Relaxed crystal structures

Hf3Nb4N8 (P63/mmc), relaxed in r2SCAN:
{"group": "P6_3/mmc", "cell": {"a": 6.12, "c": 10.581}, "sites": [["Hf", "6g", 0.5, 0, 0], ["Nb", "2c", "1/3", "2/3", 0.25], ["Nb", "6h", 0.8371, 0.6742, 0.25], ["N", "12k", 0.1701, 0.3402, 0.1245], ["N", "4f", "1/3", "2/3", 0.6211]]}

AlNb2N3 (P63/mmc), relaxed in r2SCAN:
{"group": "P6_3/mmc", "cell": {"a": 2.934, "c": 15.975}, "sites": [["Al", "2a", 0, 0, 0], ["Nb", "4f", "1/3", "2/3", 0.6602], ["N", "4f", "1/3", "2/3", 0.0704], ["N", "2c", "1/3", "2/3", 0.25]]}

AlNbN2 (P63/mmc), relaxed in r2SCANh:
{"group": "P6_3/mmc", "cell": {"a": 2.912, "c": 10.215}, "sites": [["Al", "2a", 0, 0, 0], ["Nb", "2d", "1/3", "2/3", 0.75], ["N", "4f", "1/3", "2/3", 0.1101]]}

Be4Nb4N7 (P63/m), relaxed in r2SCAN:
{"group": "P6_3/m", "cell": {"a": 7.802, "c": 10.461}, "sites": [["Nb", "2a", 0, 0, 0.25], ["Nb", "2b", 0, 0, 0], ["Nb", "6h", 0.4216, 0.1472, 0.25], ["Nb", "6h", 0.5709, 0.863, 0.25], ["N", "4f", "1/3", "2/3", 0.1043], ["N", "12i", 0.76, 0.8123, 0.1213], ["N", "12i", 0.9048, 0.5069, 0.1105], ["Be", "4f", "1/3", "2/3", 0.9365], ["Be", "12i", 0.9136, 0.5498, 0.9472]]}
